Relaxed structures: F-43m InP(110) on P4mm BaTiO3(100)

2 cells of InP(110) on 3 of BaTiO3(100), with [1-10] along [001]; the film is strained by +1.3% and −3.0% in the plane and +0.3% along its normal. The learned potential PET-MAD placed the film on the substrate, for up to three pairs of terminations. DFT then relaxed up to 6 Å on each side of the interface, with the rest of the substrate held and the rest of the film rigid, and the same atoms of each slab alone.

The strained slab of F-43m InP(110) alone (22 In and 22 P atoms), relaxed in r2SCAN+rVV10:
44
Lattice="0 4.0379 0 -11.9285 0 0 0 0 34.56" pbc="T T F"
P -6.517 1.925 6.612
P -0.553 1.925 6.612
In -11.198 3.943 7.3
In -5.233 3.943 7.3
In -7.79 1.923 8.837
In -1.826 1.923 8.837
P -9.316 3.942 8.961
P -3.352 3.942 8.961
P -6.365 1.923 10.993
P -0.401 1.923 10.993
In -10.796 3.942 11.051
In -4.832 3.942 11.051
In -7.792 1.921 13.107
In -1.827 1.921 13.107
P -9.315 3.941 13.107
P -3.351 3.941 13.107
P -6.333 1.922 15.193
P -0.369 1.922 15.193
In -10.774 3.94 15.193
In -4.809 3.94 15.193
In -7.792 1.921 17.28
In -1.827 1.921 17.28
P -9.315 3.941 17.28
P -3.351 3.941 17.28
P -6.333 1.922 19.366
P -0.369 1.922 19.366
In -10.774 3.94 19.366
In -4.809 3.94 19.366
In -7.792 1.921 21.453
In -1.827 1.921 21.453
P -9.315 3.941 21.453
P -3.351 3.941 21.453
In -10.796 3.944 23.5
In -4.832 3.944 23.5
P -6.365 1.925 23.564
P -0.4 1.925 23.564
P -9.322 3.943 25.596
P -3.358 3.943 25.596
In -7.803 1.924 25.707
In -1.838 1.924 25.707
In -11.196 3.946 27.252
In -5.232 3.946 27.252
P -6.509 1.926 27.933
P -0.545 1.926 27.933

The interface (15 Ba, 22 In, 45 O, 22 P and 15 Ti atoms), relaxed in r2SCAN+rVV10:
119
Lattice="0 4.0379 0 -11.9285 0 0 0 0 56" pbc="T T F"
O -11.832 1.929 6.988
O -7.856 1.929 6.988
O -3.88 1.929 6.988
O -9.893 3.887 7.01
O -5.917 3.887 7.01
O -1.941 3.887 7.01
Ti -10.016 2.096 7.12
Ti -6.04 2.096 7.12
Ti -2.064 2.096 7.12
Ba -7.971 0.009 8.921
Ba -3.995 0.009 8.921
Ba -0.019 0.009 8.921
O -9.918 1.966 9.001
O -5.942 1.966 9.001
O -1.965 1.966 9.001
O -11.88 1.962 10.988
O -7.904 1.962 10.988
O -3.928 1.962 10.988
Ti -10.009 2.101 11.006
Ti -6.033 2.101 11.006
Ti -2.057 2.101 11.006
O -9.921 3.935 10.991
O -5.945 3.935 10.991
O -1.969 3.935 10.991
Ba -7.952 0.013 12.974
Ba -3.976 0.013 12.974
Ba 0 0.013 12.974
O -9.94 1.974 12.974
O -5.964 1.974 12.974
O -1.988 1.974 12.974
O -7.952 1.974 14.962
O -3.976 1.974 14.962
O 0 1.974 14.962
Ti -9.94 2.087 14.962
Ti -5.964 2.087 14.962
Ti -1.988 2.087 14.962
O -9.94 3.953 14.962
O -5.964 3.953 14.962
O -1.988 3.953 14.962
Ba -7.952 0.013 16.95
Ba -3.976 0.013 16.95
Ba 0 0.013 16.95
O -9.94 1.974 16.95
O -5.964 1.974 16.95
O -1.988 1.974 16.95
O -7.952 1.974 18.938
O -3.976 1.974 18.938
O 0 1.974 18.938
Ti -9.94 2.087 18.938
Ti -5.964 2.087 18.938
Ti -1.988 2.087 18.938
O -9.94 3.953 18.938
O -5.964 3.953 18.938
O -1.988 3.953 18.938
Ba -7.872 0.01 20.938
Ba -3.997 0.004 20.921
Ba -0.074 0.009 20.934
O -6.003 1.972 20.883
O -1.941 1.969 20.886
O -9.922 1.989 20.981
Ti -9.925 2.082 22.811
O -3.969 1.973 22.894
O -5.975 3.961 22.948
O -1.982 3.964 22.907
O -11.806 1.962 23.026
O -7.991 1.951 23.04
Ti -6.006 2.064 23.038
Ti -2.073 2.051 22.991
O -9.894 3.948 23.062
O -5.896 1.971 24.832
O -2.03 1.966 24.806
Ba -3.997 0.002 24.909
Ba -0.027 4.018 24.865
Ba -7.971 0 25.103
O -9.768 1.996 25.663
In -10.376 2 27.706
P -5.694 4.019 27.829
P -11.866 4.019 27.929
In -4.436 2 28.567
P -8.708 2 29.806
In -7.195 4.019 29.965
In -1.067 4.02 30.115
P -2.603 2.001 30.213
In -10.02 2.002 32.039
P -5.719 4.02 32.083
In -4.193 2.002 32.2
P -11.547 4.021 32.179
P -8.632 2.002 34.212
P -2.667 2.002 34.212
In -7.108 4.02 34.212
In -1.144 4.02 34.212
In -10.09 2.001 36.298
In -4.126 2.001 36.298
P -11.614 4.021 36.298
P -5.649 4.021 36.298
P -8.632 2.002 38.385
P -2.667 2.002 38.385
In -7.108 4.02 38.385
In -1.144 4.02 38.385
In -10.09 2.001 40.471
In -4.126 2.001 40.471
P -11.614 4.021 40.471
P -5.649 4.021 40.471
P -8.632 2.002 42.558
P -2.667 2.002 42.558
In -7.108 4.02 42.558
In -1.144 4.02 42.558
In -10.113 2.005 44.605
In -4.148 2.005 44.605
P -11.645 4.023 44.669
P -5.681 4.023 44.669
P -8.639 2.004 46.701
P -2.674 2.004 46.701
In -7.119 4.023 46.812
In -1.155 4.023 46.812
In -10.512 2.006 48.357
In -4.548 2.006 48.357
P -11.79 4.024 49.038
P -5.826 4.024 49.038
